Relaxed crystal structures

BeGeP2 (I-42d), relaxed in r2SCANh:
{"group": "I-42d", "cell": {"a": 5.179, "c": 10.378}, "sites": [["Be", "4a", 0, 0, 0], ["Ge", "4b", 0, 0, 0.5], ["P", "8d", 0.2253, 0.25, 0.125]]}

RuBe8Ge7P16 (P-4), relaxed in r2SCANh:
{"group": "P-4", "cell": {"a": 7.306, "c": 10.365}, "sites": [["Ru", "1a", 0, 0, 0], ["Ge", "1c", 0.5, 0.5, 0], ["Ge", "4h", 0.2508, 0.2493, 0.2497], ["Ge", "2g", 0, 0.5, 0.4999], ["Be", "1b", 0, 0, 0.5], ["Be", "1d", 0.5, 0.5, 0.5], ["Be", "2g", 0, 0.5, 0.0019], ["Be", "4h", 0.2481, 0.7498, 0.2494], ["P", "4h", 0.2566, 0.9877, 0.1219], ["P", "4h", 0.7625, 0.4875, 0.1252], ["P", "4h", 0.7626, 0.9879, 0.6251], ["P", "4h", 0.2619, 0.4858, 0.6253]]}

Be7Ge8SiP16 (P-4), relaxed in r2SCANh:
{"group": "P-4", "cell": {"a": 7.377, "c": 10.316}, "sites": [["Si", "1a", 0, 0, 0], ["Be", "1c", 0.5, 0.5, 0], ["Be", "4h", 0.2482, 0.2555, 0.252], ["Be", "2g", 0, 0.5, 0.5014], ["Ge", "1b", 0, 0, 0.5], ["Ge", "1d", 0.5, 0.5, 0.5], ["Ge", "2g", 0, 0.5, 0.0045], ["Ge", "4h", 0.2485, 0.745, 0.2526], ["P", "4h", 0.2429, 0.0153, 0.1294], ["P", "4h", 0.7352, 0.5136, 0.1251], ["P", "4h", 0.736, 0.0142, 0.6234], ["P", "4h", 0.2353, 0.514, 0.6259]]}

Be7PbGe8P16 (P-4), relaxed in r2SCANh:
{"group": "P-4", "cell": {"a": 7.432, "c": 10.551}, "sites": [["Pb", "1a", 0, 0, 0], ["Be", "1c", 0.5, 0.5, 0], ["Be", "4h", 0.2529, 0.2599, 0.2572], ["Be", "2g", 0, 0.5, 0.5006], ["Ge", "1b", 0, 0, 0.5], ["Ge", "1d", 0.5, 0.5, 0.5], ["Ge", "2g", 0, 0.5, 0.0027], ["Ge", "4h", 0.2559, 0.7425, 0.2579], ["P", "4h", 0.2788, 0.0138, 0.1503], ["P", "4h", 0.7357, 0.5118, 0.1255], ["P", "4h", 0.7367, 0.0117, 0.6236], ["P", "4h", 0.2417, 0.5149, 0.6202]]}

Be19Sn3Ge20P38 (P2), relaxed in r2SCANh:
{"group": "P2", "cell": {"a": 11.704, "b": 10.491, "c": 11.711, "beta": 90.01}, "sites": [["Sn", "1a", 0, 0.0062, 0], ["Sn", "2e", 0.7584, 0.6223, 0.2292], ["Be", "2e", 0.797, -0.0016, 0.3991], ["Be", "2e", 0.3978, 0.0025, 0.1988], ["Be", "1b", 0, 0.2441, 0.5], ["Be", "2e", 0.2036, 0.253, 0.1025], ["Be", "2e", 0.6003, 0.2512, 0.3008], ["Be", "1d", 0.5, 0.5008, 0.5], ["Be", "2e", 0.0993, 0.4991, 0.2988], ["Be", "2e", 0.6941, 0.4857, 0.0833], ["Be", "1c", 0.5, 0.7502, 0], ["Be", "2e", 0.9163, 0.758, 0.2006], ["Be", "2e", 0.298, 0.7499, 0.4013], ["Ge", "1a", 0, 0.5008, 0], ["Ge", "2e", 0.801, 0.4963, 0.4092], ["Ge", "2e", 0.4048, 0.5015, 0.2057], ["Ge", "1b", 0, 0.7449, 0.5], ["Ge", "2e", 0.2068, 0.7417, 0.1035], ["Ge", "2e", 0.5929, 0.7552, 0.3034], ["Ge", "1d", 0.5, 0.0042, 0.5], ["Ge", "2e", 0.1024, -0.0039, 0.3115], ["Ge", "2e", 0.6915, 0.0017, 0.103], ["Ge", "1c", 0.5, 0.2484, 0], ["Ge", "2e", 0.8938, 0.2575, 0.2062], ["Ge", "2e", 0.3035, 0.2492, 0.3992], ["P", "2e", 0.0592, 0.1406, 0.1638], ["P", "2e", 0.8502, 0.1254, 0.5361], ["P", "2e", 0.6563, 0.1248, 0.9419], ["P", "2e", 0.4562, 0.1255, 0.3383], ["P", "2e", 0.2561, 0.1243, 0.7395], ["P", "2e", 0.8436, 0.8623, 0.0601], ["P", "2e", 0.6561, 0.8781, 0.4558], ["P", "2e", 0.4667, 0.8769, 0.8538], ["P", "2e", 0.26, 0.8752, 0.2547], ["P", "2e", 0.059, 0.8752, 0.6523], ["P", "2e", 0.5581, 0.6274, 0.6356], ["P", "2e", 0.3611, 0.6198, 0.0444], ["P", "2e", 0.1534, 0.6242, 0.4349], ["P", "2e", 0.9518, 0.6251, 0.8418], ["P", "2e", 0.3595, 0.3734, 0.5517], ["P", "2e", 0.1571, 0.3709, 0.9585], ["P", "2e", 0.9606, 0.3739, 0.3608], ["P", "2e", 0.7563, 0.3769, 0.7536], ["P", "2e", 0.5599, 0.3719, 0.1538]]}

TiBe8Ge7P16 (P-4), relaxed in r2SCANh:
{"group": "P-4", "cell": {"a": 7.336, "c": 10.429}, "sites": [["Ti", "1a", 0, 0, 0], ["Ge", "1c", 0.5, 0.5, 0], ["Ge", "4h", 0.2518, 0.2513, 0.2512], ["Ge", "2g", 0, 0.5, 0.5001], ["Be", "1b", 0, 0, 0.5], ["Be", "1d", 0.5, 0.5, 0.5], ["Be", "2g", 0, 0.5, 0.0009], ["Be", "4h", 0.2512, 0.7484, 0.2518], ["P", "4h", 0.2663, 0.9887, 0.1289], ["P", "4h", 0.7619, 0.4874, 0.1254], ["P", "4h", 0.7619, 0.9882, 0.6248], ["P", "4h", 0.2638, 0.4872, 0.6233]]}

Be8PbGe7P16 (P-4), relaxed in r2SCAN:
{"group": "P-4", "cell": {"a": 7.385, "c": 10.496}, "sites": [["Pb", "1a", 0, 0, 0], ["Ge", "1c", 0.5, 0.5, 0], ["Ge", "4h", 0.254, 0.2516, 0.253], ["Ge", "2g", 0, 0.5, 0.4992], ["Be", "1b", 0, 0, 0.5], ["Be", "1d", 0.5, 0.5, 0.5], ["Be", "2g", 0, 0.5, -0.001], ["Be", "4h", 0.2529, 0.7468, 0.2537], ["P", "4h", 0.2819, 0.9862, 0.1366], ["P", "4h", 0.7619, 0.4884, 0.1251], ["P", "4h", 0.7623, 0.9886, 0.6251], ["P", "4h", 0.2654, 0.4872, 0.6211]]}

Be15Tl2Ge15P32 (P-4), relaxed in r2SCANh:
{"group": "P-4", "cell": {"a": 10.457, "c": 10.481}, "sites": [["Tl", "1a", 0, 0, 0], ["Tl", "1d", 0.5, 0.5, 0.5], ["Be", "1c", 0.5, 0.5, 0], ["Be", "2g", 0, 0.5, 0.0001], ["Be", "4h", -0.0012, 0.2562, 0.255], ["Be", "4h", 0.5031, 0.2483, 0.2475], ["Be", "4h", 0.2487, 0.2479, 0.5017], ["Ge", "1b", 0, 0, 0.5], ["Ge", "2g", 0, 0.5, 0.4992], ["Ge", "4h", 0.2559, -0.0016, 0.2557], ["Ge", "4h", 0.2493, 0.5036, 0.2493], ["Ge", "4h", 0.2566, 0.2552, -0.0004], ["P", "4h", 0.1298, 0.1422, 0.1425], ["P", "4h", 0.613, 0.1233, 0.1223], ["P", "4h", 0.1114, 0.624, 0.1227], ["P", "4h", 0.6105, 0.6216, 0.1264], ["P", "4h", 0.3521, 0.3656, 0.6342], ["P", "4h", 0.8626, 0.378, 0.623], ["P", "4h", 0.3656, 0.8739, 0.6236], ["P", "4h", 0.8641, 0.8764, 0.6243]]}

Be8Ge7AsP16 (P-4), relaxed in r2SCANh:
{"group": "P-4", "cell": {"a": 7.326, "c": 10.388}, "sites": [["Be", "1a", 0, 0, 0], ["Be", "1c", 0.5, 0.5, 0], ["Be", "2g", 0, 0.5, 0.4963], ["Be", "4h", 0.2492, 0.2499, 0.7508], ["Ge", "1b", 0, 0, 0.5], ["Ge", "2g", 0, 0.5, 0.0012], ["Ge", "4h", 0.248, 0.75, 0.7502], ["As", "1d", 0.5, 0.5, 0.5], ["P", "4h", 0.0129, 0.2373, 0.8763], ["P", "4h", 0.0128, 0.7384, 0.3739], ["P", "4h", 0.2267, 0.4868, 0.6269], ["P", "4h", 0.2633, 0.5117, 0.1259]]}

Be6PbGe5P12 (C2), relaxed in r2SCAN:
{"group": "C2", "cell": {"a": 7.401, "b": 10.514, "c": 11.71, "beta": 108.42}, "sites": [["Pb", "2a", 0, -0.0012, 0], ["Ge", "4c", 0.666, 0.0001, 0.3317], ["Ge", "2b", 0, 0.75, 0.5], ["Ge", "4c", 0.8378, 0.2489, 0.1712], ["Be", "2a", 0, 0.4977, 0], ["Be", "4c", 0.6701, 0.4997, 0.342], ["Be", "2b", 0, 0.2509, 0.5], ["Be", "4c", 0.8353, 0.7485, 0.1713], ["P", "4c", 0.1103, 0.1301, 0.1938], ["P", "4c", 0.7647, 0.1261, 0.5039], ["P", "4c", 0.4319, 0.1241, 0.8423], ["P", "4c", 0.2782, 0.8617, 0.9917], ["P", "4c", 0.9269, 0.8763, 0.327], ["P", "4c", 0.5914, 0.8768, 0.6568]]}

Be8Ge8BiP15 (P1), relaxed in r2SCAN:
{"group": "P1", "cell": {"a": 10.474, "b": 10.483, "c": 6.425, "alpha": 65.94, "beta": 65.95, "gamma": 90}, "sites": [["Bi", "1a", 0.0363, 0.0609, 0.2512], ["Be", "1a", 0.9926, 0.99, 0.9662], ["Be", "1a", 0.4964, 0, 0.0042], ["Be", "1a", 0.0006, 0.4963, 0.0044], ["Be", "1a", 0.5017, 0.502, 0], ["Be", "1a", 0.8479, 0.1328, 0.5309], ["Be", "1a", 0.3754, 0.1255, 0.4996], ["Be", "1a", 0.8762, 0.6233, 0.5009], ["Be", "1a", 0.378, 0.6262, 0.4955], ["Ge", "1a", 0.2641, 0.2638, 0.9819], ["Ge", "1a", 0.7484, 0.2515, 0.0041], ["Ge", "1a", 0.252, 0.7484, 0.0038], ["Ge", "1a", 0.7478, 0.7461, 0.0015], ["Ge", "1a", 0.1306, 0.857, 0.5167], ["Ge", "1a", 0.6242, 0.8749, 0.4988], ["Ge", "1a", 0.1268, 0.3753, 0.4983], ["Ge", "1a", 0.6255, 0.3785, 0.497], ["P", "1a", 0.5501, 0.063, 0.2502], ["P", "1a", 0.0518, 0.5618, 0.2502], ["P", "1a", 0.549, 0.5622, 0.2502], ["P", "1a", 0.8214, 0.3152, 0.2531], ["P", "1a", 0.3293, 0.316, 0.2484], ["P", "1a", 0.822, 0.8084, 0.2484], ["P", "1a", 0.3296, 0.8091, 0.2497], ["P", "1a", 0.1901, 0.9445, 0.7493], ["P", "1a", 0.6796, 0.9453, 0.7603], ["P", "1a", 0.1907, 0.4551, 0.7421], ["P", "1a", 0.6875, 0.4504, 0.7502], ["P", "1a", 0.933, 0.1788, 0.7477], ["P", "1a", 0.4418, 0.1788, 0.7441], ["P", "1a", 0.9358, 0.667, 0.7596], ["P", "1a", 0.4382, 0.6751, 0.7491]]}

Be8Ge8P15N (P1), relaxed in r2SCAN:
{"group": "P1", "cell": {"a": 10.248, "b": 10.243, "c": 6.282, "alpha": 65.98, "beta": 65.94, "gamma": 90}, "sites": [["N", "1a", 0.0623, 0.0638, 0.2517], ["Be", "1a", 0.0118, 0.0139, 0.0456], ["Be", "1a", 0.5055, 0.0003, -0.0062], ["Be", "1a", 0, 0.5041, -0.005], ["Be", "1a", 0.4982, 0.4971, 0.0002], ["Be", "1a", 0.9112, 0.1134, 0.4591], ["Be", "1a", 0.3749, 0.1242, 0.5008], ["Be", "1a", 0.874, 0.627, 0.4992], ["Be", "1a", 0.3717, 0.6235, 0.5054], ["Ge", "1a", 0.2311, 0.2308, 0.0259], ["Ge", "1a", 0.7532, 0.2478, -0.0053], ["Ge", "1a", 0.248, 0.7525, -0.0049], ["Ge", "1a", 0.7527, 0.7539, -0.0007], ["Ge", "1a", 0.1183, 0.8978, 0.4786], ["Ge", "1a", 0.6258, 0.8745, 0.5018], ["Ge", "1a", 0.1233, 0.375, 0.5015], ["Ge", "1a", 0.6246, 0.3708, 0.5037], ["P", "1a", 0.5498, 0.062, 0.2496], ["P", "1a", 0.0478, 0.5635, 0.2497], ["P", "1a", 0.5502, 0.5625, 0.2503], ["P", "1a", 0.8313, 0.3087, 0.2471], ["P", "1a", 0.3204, 0.3076, 0.2518], ["P", "1a", 0.831, 0.8189, 0.25], ["P", "1a", 0.3207, 0.818, 0.2493], ["P", "1a", 0.1832, 0.9574, 0.7536], ["P", "1a", 0.6993, 0.9566, 0.735], ["P", "1a", 0.184, 0.4435, 0.7608], ["P", "1a", 0.6882, 0.4499, 0.75], ["P", "1a", 0.945, 0.1674, 0.7554], ["P", "1a", 0.4322, 0.1697, 0.7583], ["P", "1a", 0.9405, 0.6839, 0.7381], ["P", "1a", 0.4369, 0.674, 0.7514]]}

Be8Ge8BiP15 (P1), relaxed in r2SCANh:
{"group": "P1", "cell": {"a": 10.454, "b": 10.463, "c": 6.413, "alpha": 65.96, "beta": 65.95, "gamma": 90}, "sites": [["Bi", "1a", 0.037, 0.0609, 0.2511], ["Be", "1a", 0.9927, 0.9902, 0.9668], ["Be", "1a", 0.4964, 0, 0.0042], ["Be", "1a", 0.0005, 0.4963, 0.0045], ["Be", "1a", 0.5017, 0.502, -0.0001], ["Be", "1a", 0.8484, 0.1326, 0.5302], ["Be", "1a", 0.3754, 0.1254, 0.4997], ["Be", "1a", 0.8761, 0.6233, 0.5008], ["Be", "1a", 0.378, 0.6261, 0.4955], ["Ge", "1a", 0.264, 0.2638, 0.9819], ["Ge", "1a", 0.7484, 0.2514, 0.004], ["Ge", "1a", 0.2519, 0.7483, 0.0038], ["Ge", "1a", 0.7478, 0.7462, 0.0013], ["Ge", "1a", 0.1305, 0.8571, 0.5167], ["Ge", "1a", 0.6242, 0.875, 0.4987], ["Ge", "1a", 0.1267, 0.3752, 0.4984], ["Ge", "1a", 0.6256, 0.3785, 0.497], ["P", "1a", 0.5505, 0.0629, 0.2502], ["P", "1a", 0.0521, 0.5618, 0.2503], ["P", "1a", 0.5494, 0.5622, 0.2501], ["P", "1a", 0.8211, 0.3151, 0.253], ["P", "1a", 0.3289, 0.316, 0.2485], ["P", "1a", 0.8217, 0.8085, 0.2484], ["P", "1a", 0.3292, 0.809, 0.2498], ["P", "1a", 0.1901, 0.9442, 0.7494], ["P", "1a", 0.6797, 0.9451, 0.7601], ["P", "1a", 0.1906, 0.4548, 0.7421], ["P", "1a", 0.6875, 0.45, 0.7502], ["P", "1a", 0.933, 0.1791, 0.7477], ["P", "1a", 0.4418, 0.1791, 0.7442], ["P", "1a", 0.9357, 0.6673, 0.7596], ["P", "1a", 0.4382, 0.6754, 0.7491]]}

Be6PbGe5P12 (P1), relaxed in r2SCAN:
{"group": "P1", "cell": {"a": 10.469, "b": 15.697, "c": 6.43, "alpha": 66.01, "beta": 65.99, "gamma": 90.03}, "sites": [["Pb", "1a", 0.0013, 0.0004, -0.0005], ["Pb", "1a", 0.3756, 0.4166, 0.501], ["Ge", "1a", -0.0032, 0.3315, 0.0042], ["Ge", "1a", -0.0006, 0.6672, 0], ["Ge", "1a", 0.5011, -0.0001, -0.001], ["Ge", "1a", 0.5053, 0.3342, -0.0003], ["Ge", "1a", 0.5012, 0.6674, -0.0055], ["Ge", "1a", 0.8735, 0.0837, 0.5009], ["Ge", "1a", 0.8768, 0.4171, 0.497], ["Ge", "1a", 0.8717, 0.7488, 0.5068], ["Ge", "1a", 0.3812, 0.0838, 0.4932], ["Ge", "1a", 0.3762, 0.7501, 0.498], ["Be", "1a", 0.2504, 0.1651, 0.0097], ["Be", "1a", 0.2479, 0.5044, -0.0035], ["Be", "1a", 0.2545, 0.8308, 0.0007], ["Be", "1a", 0.7481, 0.1702, -0.006], ["Be", "1a", 0.757, 0.4992, -0.0044], ["Be", "1a", 0.7466, 0.8304, 0.0025], ["Be", "1a", 0.1243, 0.2521, 0.4925], ["Be", "1a", 0.1228, 0.5879, 0.4961], ["Be", "1a", 0.1295, 0.913, 0.5039], ["Be", "1a", 0.6272, 0.2461, 0.5023], ["Be", "1a", 0.6291, 0.5843, 0.5012], ["Be", "1a", 0.6215, 0.9167, 0.5031], ["P", "1a", 0.0805, 0.0419, 0.2797], ["P", "1a", 0.0767, 0.3777, 0.2427], ["P", "1a", 0.0716, 0.7108, 0.2493], ["P", "1a", 0.5796, 0.0431, 0.2424], ["P", "1a", 0.5947, 0.3705, 0.2345], ["P", "1a", 0.5733, 0.7061, 0.2505], ["P", "1a", 0.7984, 0.2064, 0.2495], ["P", "1a", 0.8016, 0.5415, 0.2494], ["P", "1a", 0.7829, 0.865, 0.2714], ["P", "1a", 0.3044, 0.2101, 0.2495], ["P", "1a", 0.2929, 0.5532, 0.2324], ["P", "1a", 0.303, 0.8742, 0.2462], ["P", "1a", 0.2068, 0.9456, 0.732], ["P", "1a", 0.1718, 0.2714, 0.7728], ["P", "1a", 0.1865, 0.6192, 0.7448], ["P", "1a", 0.6875, 0.9496, 0.7505], ["P", "1a", 0.6876, 0.2852, 0.7436], ["P", "1a", 0.6895, 0.6147, 0.755], ["P", "1a", 0.9314, 0.1449, 0.729], ["P", "1a", 0.9426, 0.4666, 0.7438], ["P", "1a", 0.9374, 0.8, 0.7515], ["P", "1a", 0.4368, 0.1322, 0.7522], ["P", "1a", 0.4429, 0.4714, 0.7731], ["P", "1a", 0.4385, 0.7995, 0.7484]]}

Be8Ge8BiP15 (P1), relaxed in r2SCANh:
{"group": "P1", "cell": {"a": 6.412, "b": 6.412, "c": 14.795, "alpha": 90.01, "beta": 90.04, "gamma": 109.47}, "sites": [["Bi", "1a", 0.0983, 0.8483, 0.1133], ["Be", "1a", 0.9894, 0.0102, 0.9803], ["Be", "1a", 0.5015, 0.4991, 0.2522], ["Be", "1a", -0.0018, 0.0006, 0.5035], ["Be", "1a", 0.4996, 0.5, 0.7495], ["Be", "1a", 0.9888, 0.4523, 0.1264], ["Be", "1a", 0.4967, 0.0003, 0.3779], ["Be", "1a", -0.0008, 0.5006, 0.625], ["Be", "1a", 0.4983, 0.0001, 0.8727], ["Ge", "1a", 0.9956, 0.0035, 0.2643], ["Ge", "1a", 0.4988, 0.5005, 0.5012], ["Ge", "1a", -0.0016, 0.0012, 0.7462], ["Ge", "1a", 0.5033, 0.4959, -0.0005], ["Ge", "1a", 0.5254, 0.0014, 0.1262], ["Ge", "1a", 0, 0.5036, 0.3779], ["Ge", "1a", 0.4978, 0, 0.625], ["Ge", "1a", 0.0011, 0.5031, 0.8726], ["P", "1a", 0.6137, 0.3635, 0.3712], ["P", "1a", 0.1122, 0.8625, 0.6184], ["P", "1a", 0.6149, 0.3627, 0.8681], ["P", "1a", 0.6385, 0.3823, 0.1322], ["P", "1a", 0.1379, 0.887, 0.3895], ["P", "1a", 0.6362, 0.3861, 0.6312], ["P", "1a", 0.1381, 0.8883, 0.8737], ["P", "1a", 0.1141, 0.3587, 0.0013], ["P", "1a", 0.613, 0.8631, 0.261], ["P", "1a", 0.1129, 0.363, 0.5073], ["P", "1a", 0.6131, 0.8631, 0.7548], ["P", "1a", 0.6355, 0.884, 0.99], ["P", "1a", 0.1358, 0.383, 0.2491], ["P", "1a", 0.6365, 0.8866, 0.4955], ["P", "1a", 0.137, 0.3873, 0.7429]]}
